Relaxed structures from a DFT study of the reaction O-Mg(C5H5)* + H2O → O-Mg(OH)* + CpH (co-reactant's ligand exchange; following O-H* + MgCp2 → O-Mg(C5H5)* + CpH; the grafted Mg is bonded to one O and one OH of the surface) on amorphous InGaZnO4 with 6.9 OH per nm²

They can include metastable forms and reference structures, such as a clean host or a free molecule. Learned potentials proposed many of the starting structures, and made any amorphous part.

A slab (Ga12H14In12MgO56Zn12), relaxed in r2SCAN+rVV10 with the first 49 atoms held:
107
Lattice="10.829 0 0 0.3179 10.7511 0 0 0 27.5" pbc="T T F"
H 6.159 1.301 6.038
H 9.985 6.903 6
O 6.706 1.677 6.732
H 1.832 8.44 6.737
O 10.09 6.826 6.95
O 8.868 9.608 7.05
H 6.772 5.285 7.134
O 2.513 8.651 7.381
H 3.297 10.146 7.561
Zn 3.717 7.121 7.902
Zn 6.086 3.032 8.03
O 6.423 4.947 7.963
O 2.601 5.678 8.016
In 7.698 0.346 8.124
Zn 0.766 6.134 8.088
Ga 9.493 8.29 8.071
O 3.888 10.652 8.162
O 5.386 7.717 8.442
O 4.489 2.702 9.114
O 0.259 7.92 9.051
O 1.716 3.176 9.243
Zn 1.709 9.127 9.236
Ga 4.83 9.322 9.173
O 7.258 2.042 9.269
In 2.622 1.39 9.402
H 9.552 5.044 9.396
O 10.501 5.272 9.447
O 8.415 7.617 9.45
O 6.345 10.305 9.376
In 3.377 4.463 9.578
In 6.727 6.307 9.645
O 9.246 10.39 9.787
O 0.994 0.127 9.881
O 3.435 8.628 10.243
In 5.629 1.426 10.6
O 8.09 4.944 10.619
O 4.987 5.459 10.582
Ga 10.218 0.599 10.681
O 9.913 2.411 10.734
Zn 8.079 2.971 10.749
In 10.23 7.105 10.838
In 7.68 9.351 10.783
In 0.573 3.853 10.89
O 3.678 0.929 11.12
O 2.184 5.177 11.183
Zn 4.381 7.154 11.381
O 6.286 7.765 11.385
O 6.467 2.804 11.964
Zn 2.419 8.978 11.968
O 0.563 8.515 11.875
O 6.585 0.087 11.97
O 10.415 5.543 12.213
O 1.524 2.356 12.293
Zn 5.679 4.583 12.282
Ga 8.683 4.991 12.433
O 8.769 8.319 12.402
O 9.998 0.359 12.53
Ga 2.921 1.225 12.812
O 3.255 7.35 12.888
Ga 10.243 9.347 13.049
Ga 7.135 7.566 13.137
O 8.92 3.302 13.151
O 7.171 5.724 13.194
In 2.248 5.466 13.276
O 2.922 10.194 13.327
In 6.452 1.258 13.605
In 10.738 2.165 13.617
O 4.213 4.651 13.592
O 4.372 1.704 13.881
O 5.907 8.582 14.064
Zn 4.034 8.604 14.159
O 0.972 4.11 14.554
Ga 4.689 3.345 14.761
O 1.192 6.667 14.785
O 10.704 9.615 14.814
O 1.393 1.304 14.919
Ga 8.308 3.381 14.925
O 6.534 2.961 14.961
Zn 1.781 10.186 14.986
O 7.277 0.052 15.113
O 8.183 7.885 15.219
H 1.752 7.283 15.297
O 9.538 2.12 15.449
O 9.039 4.977 15.392
Ga 6.86 9.176 15.538
Ga 10.91 5.41 15.71
O 2.862 8.736 15.738
Zn 9.082 0.34 15.774
In 1.767 2.85 16.179
Zn 10.093 8.426 16.178
O 3.812 3.274 16.333
Ga 8.294 6.384 16.338
H 3.417 8.855 16.521
O 10.081 6.71 16.886
O 5.857 8.984 17.02
H 6.417 0.987 17.158
O 0.825 4.435 17.166
O 6.863 6.047 17.336
O 9.741 9.988 17.317
H 6.367 6.868 17.474
H 5.873 9.858 17.485
Mg 4.242 1.916 17.62
O 5.725 0.823 17.808
O 2.355 1.686 17.921
H 0.459 4.538 18.047
H 9.076 9.946 18.009
H 1.763 1.06 18.336
